Relaxed point defects in Co2TiGa (Fm-3m)

Each is one defect in a periodic cell, named by the atoms that it adds and removes. Nearby atoms may have rearranged, and its site needn't be the most stable one. Unless it was free, the lattice is the bulk crystal's, which may come from another functional.

Cu in place of one Co atom (Co31CuGa16Ti16, net moment 1.7 μB), relaxed in r2SCAN:
64
Lattice="5.8882 -5.8882 5.6727 5.8882 5.8882 5.6727 -5.8882 5.8882 5.6727" pbc="T T T"
Ga 0.001 0 2.842
Ga 2.951 2.949 2.843
Co 4.42 -4.416 4.257
Co 1.478 -1.47 4.255
Co 4.418 -1.468 4.257
Co -1.468 1.477 4.255
Co 1.476 1.474 4.263
Co -4.415 4.419 4.257
Co -1.466 4.417 4.257
Ti 2.947 -2.942 5.674
Ti 0.008 0.006 5.676
Ga 2.946 0.004 5.678
Ti -2.941 2.945 5.674
Ga 0.006 2.944 5.678
Ti 2.944 2.942 5.676
Ti 0.005 5.891 5.674
Ga 2.943 5.888 5.673
Ti 5.869 5.867 5.658
Co 1.476 -1.47 7.092
Co 4.42 -1.47 7.092
Co -1.468 1.474 7.092
Co 1.476 1.474 7.092
Co 4.42 1.474 7.092
Co -1.468 4.418 7.092
Co 1.476 4.418 7.092
Co 4.42 4.418 7.093
Cu -4.412 7.362 7.092
Co -1.457 7.363 7.092
Co 1.476 7.362 7.092
Co 4.408 7.363 7.092
Ga 2.943 -2.939 8.512
Ti 5.869 -2.919 8.527
Ga 0.006 0.004 8.506
Ti 2.944 0.006 8.509
Ga 5.89 0.006 8.511
Ga -2.938 2.942 8.512
Ti 0.008 2.942 8.509
Ga 2.946 2.945 8.506
Ti 5.893 2.945 8.51
Ti -2.917 5.867 8.527
Ga 0.008 5.888 8.511
Ti 2.947 5.891 8.51
Ti 0.005 8.834 8.51
Co 7.362 -1.47 9.927
Co 1.476 1.474 9.921
Co 4.42 1.477 9.93
Co 7.364 1.474 9.929
Co 1.478 4.418 9.93
Co 4.418 4.417 9.927
Co -1.468 7.36 9.927
Co 1.476 7.362 9.929
Ga 2.951 -0.001 11.342
Ga 0.001 2.949 11.342
Ga 5.896 2.949 11.346
Ti 2.971 2.97 11.33
Ti 0.004 5.891 11.347
Ga 2.95 5.895 11.346
Ga 0.002 8.83 11.346
Co 1.476 4.43 12.765
Co 4.42 4.418 12.765
Co 1.476 7.362 12.765
Co 1.476 10.295 12.765
Ti 2.948 5.892 14.183
Co 4.422 4.42 15.6

Cu in place of one Ti atom (Co32CuGa16Ti15), relaxed in r2SCAN:
64
Lattice="5.8882 -5.8882 5.6727 5.8882 5.8882 5.6727 -5.8882 5.8882 5.6727" pbc="T T T"
Cu 0 0 0
Ga 2.944 -2.944 2.836
Ga 0 0 2.808
Ti 2.931 0 2.827
Ga -2.944 2.944 2.836
Ti 0 2.931 2.827
Ga 2.944 2.944 2.836
Co 4.414 -4.414 4.263
Co 1.467 -1.467 4.253
Co 4.416 -1.469 4.255
Co -1.467 1.467 4.253
Co 1.467 1.467 4.253
Co 4.416 1.469 4.255
Co -4.414 4.414 4.263
Co -1.469 4.416 4.255
Co 1.469 4.416 4.255
Co 4.414 4.414 4.263
Ti 2.944 -2.944 5.673
Ga 5.888 -2.946 5.673
Ti 0 0 5.673
Ga 2.942 0 5.673
Ti 5.888 0 5.673
Ti -2.944 2.944 5.673
Ga 0 2.942 5.673
Ti 2.944 2.944 5.673
Ga 5.888 2.946 5.673
Ga -2.946 5.888 5.673
Ti 0 5.888 5.673
Ga 2.946 5.888 5.673
Co 4.414 -4.414 7.083
Co 1.467 -1.467 7.092
Co 4.416 -1.469 7.09
Co -1.467 1.467 7.092
Co 1.467 1.467 7.092
Co 4.416 1.469 7.09
Co -4.414 4.414 7.083
Co -1.469 4.416 7.09
Co 1.469 4.416 7.09
Co 4.414 4.414 7.083
Ga 0 0 8.538
Ti 2.931 0 8.518
Ga 5.888 0 8.509
Ti 0 2.931 8.518
Ga 2.944 2.944 8.509
Ti 5.888 2.957 8.5
Ga 0 5.888 8.509
Ti 2.957 5.888 8.5
Co 1.474 1.474 9.935
Co 4.419 1.473 9.928
Co 7.357 1.473 9.928
Co 1.473 4.419 9.928
Co 4.421 4.421 9.926
Co 1.473 7.357 9.928
Ti 2.944 2.944 11.345
Ga 5.888 2.946 11.345
Ga 2.946 5.888 11.345
Co 1.474 1.474 12.755
Co 4.419 1.473 12.763
Co 7.357 1.473 12.763
Co 1.473 4.419 12.763
Co 4.421 4.421 12.765
Co 1.473 7.357 12.763
Ti 5.888 2.957 14.191
Ti 2.957 5.888 14.191

Cu in place of one Ga atom (Co32CuGa15Ti16), relaxed in r2SCAN:
64
Lattice="5.8882 -5.8882 5.6727 5.8882 5.8882 5.6727 -5.8882 5.8882 5.6727" pbc="T T T"
Ti 0 0 0
Co 1.473 -1.474 1.419
Co -1.474 1.473 1.419
Co 1.465 1.465 1.413
Ga 2.944 -2.944 2.836
Ti 2.944 0.029 2.836
Ga -2.944 2.944 2.836
Ti 0.029 2.944 2.836
Cu 2.944 2.944 2.836
Co 4.415 -4.415 4.253
Co 1.473 -1.474 4.253
Co 4.415 -1.474 4.253
Co -1.474 1.473 4.253
Co 1.465 1.465 4.259
Co -4.415 4.415 4.253
Co -1.474 4.415 4.253
Ti 2.944 2.944 5.63
Ti 2.944 -2.944 5.673
Ga 5.889 -2.944 5.673
Ti 0 0 5.673
Ga 2.944 0 5.672
Ti 5.888 0 5.673
Ti -2.944 2.944 5.673
Ga 0 2.944 5.672
Ga 5.888 2.944 5.672
Ga -2.944 5.889 5.673
Ti 0 5.888 5.673
Ga 2.944 5.888 5.672
Co 1.474 -1.473 7.092
Co 4.415 -1.473 7.092
Co 7.353 -1.465 7.086
Co -1.473 1.474 7.092
Co 1.474 1.474 7.092
Co 4.414 1.474 7.092
Co 7.361 1.474 7.092
Co -1.473 4.415 7.092
Co 1.474 4.414 7.092
Co 4.414 4.414 7.092
Co -1.465 7.353 7.086
Co 1.474 7.361 7.092
Ga 0.001 0.001 8.509
Ti 2.944 0.003 8.509
Ga 5.887 0.001 8.509
Ti 8.832 -0.029 8.509
Ti 0.003 2.944 8.509
Ga 2.944 2.944 8.509
Ti 5.885 2.944 8.509
Ga 0.001 5.887 8.509
Ti 2.944 5.885 8.509
Ga 5.887 5.887 8.509
Ti -0.029 8.832 8.509
Co 7.353 -1.465 9.932
Co 1.474 1.474 9.926
Co 4.414 1.474 9.926
Co 7.361 1.474 9.926
Co 1.474 4.414 9.926
Co 4.414 4.414 9.926
Co -1.465 7.353 9.932
Co 1.474 7.361 9.926
Ga 5.888 2.944 11.346
Ga 2.944 5.888 11.346
Ti 2.944 2.944 11.388
Co 4.424 4.424 12.759
Co 4.424 4.424 15.605
